Relaxed structures from a DFT study of one Ar atom in amorphous HfO2

They can include metastable forms, forms that only their symmetry keeps from distorting, and reference structures, such as a clean host or a free molecule. Many lattices were held, and may come from another functional. Learned potentials proposed many of the starting structures, and made any amorphous part.

A cell of the film (36 Hf and 72 O atoms), relaxed in r2SCAN+rVV10:
108
Lattice="11.1185 0.2021 -0.3228 0.2036 11.0423 -0.1476 -0.3226 -0.1472 10.8164" pbc="T T T"
O 10.433 2.075 -0.328
O 10.378 9.76 -0.341
O 7.978 10.308 -0.317
O 3.446 0.983 -0.051
O 3.618 6.822 -0.063
O 2.025 3.325 0.304
O 11.17 5.668 0.321
Hf 1.247 1.369 0.415
Hf 8.663 8.523 0.398
O 5.331 10.183 0.384
Hf 5.085 8.086 0.45
Hf 6.997 5.393 0.685
O 1.916 10.395 0.745
O 8.2 1.605 0.78
Hf 2.116 5.693 0.835
Hf 4.003 2.853 1.006
O 8.731 4.43 1.118
Hf 6.787 0.273 1.214
Hf 0.719 8.787 1.199
O 5.781 3.907 1.343
O 8.237 6.78 1.498
Hf 9.735 2.693 1.552
Hf 3.723 10.802 1.594
O 5.609 6.529 1.7
O 10.239 8.07 1.7
O 7.224 9.259 1.835
O 3.349 4.59 2.037
Hf 9.98 5.929 1.991
O 3.933 8.785 2.007
O 5.086 1.238 2.086
O 0.07 1.075 2.202
O 2.534 1.568 2.221
O 1.819 7.143 2.203
O 10.983 4.14 2.423
Hf 4.942 5.288 3.154
O 1.002 9.41 3.218
O 7.309 0.433 3.255
O 9.283 2.592 3.567
O 3.192 10.536 3.63
Hf 2.775 8.344 3.729
Hf 1.157 0.536 3.836
Hf 7.255 9.414 3.842
O 4.928 3.311 3.989
O 9.697 5.732 4.003
O 4.12 6.879 4.024
O 10.486 11.082 3.97
Hf 5.524 1.335 4.118
O 6.755 5.399 4.096
O 8.945 8.225 4.19
Hf 10.732 3.875 4.46
Hf 10.736 9.127 4.483
O 5.604 10.447 4.637
O 1.581 4.82 4.744
O 1.216 2.33 4.756
Hf 8.785 1.144 4.883
O 1.116 7.544 5.089
O 6.527 7.984 5.124
Hf 8.156 6.443 5.219
O 6.962 2.082 5.268
Hf 2.974 3.417 5.277
O 3.856 1.528 5.377
O 8.138 10.409 5.421
O 4.37 5.008 5.531
O 3.678 8.703 5.625
Hf 6.29 3.989 5.691
O 1.713 10.852 5.69
O 8.337 4.337 5.931
Hf 3.835 10.674 5.924
O 10.025 2.111 6.135
Hf 4.747 6.985 6.117
O 10.826 4.856 6.263
Hf 1.259 5.949 6.376
O 10.699 9.625 6.378
O 6.5 5.802 6.711
Hf 7.024 9.408 6.872
O 8.457 7.628 6.962
O 2.376 3.836 7.101
O 5.448 3.109 7.285
O 2.988 6.697 7.296
O 5.49 10.618 7.387
Hf 9.393 3.493 7.513
Hf 1.023 10.936 7.635
O 5.842 7.932 7.701
O 2.887 -0.024 7.961
O 0.225 6.956 7.982
O 8.324 9.98 8.196
Hf 10.181 8.992 8.266
O 8.825 5.209 8.438
Hf 7.298 6.599 8.475
O 10.223 0.109 8.563
O 7.993 2.283 8.6
O 1.23 9.239 8.678
Hf 1.953 3.345 9.004
O -0.131 3.714 8.968
O 1.187 1.472 9.081
Hf 5.935 2.91 9.097
Hf 2.284 7.508 9.067
Hf 10.631 5.886 9.162
Hf 4.478 10.737 9.235
O 6.474 4.831 9.537
O 1.678 5.341 9.484
O 9.086 7.447 9.482
O 3.857 8.767 9.471
Hf 8.654 0.606 9.703
O 3.951 3.211 9.802
O 5.741 1.078 9.999
O 6.564 7.333 10.329
O 0.764 7.387 10.491
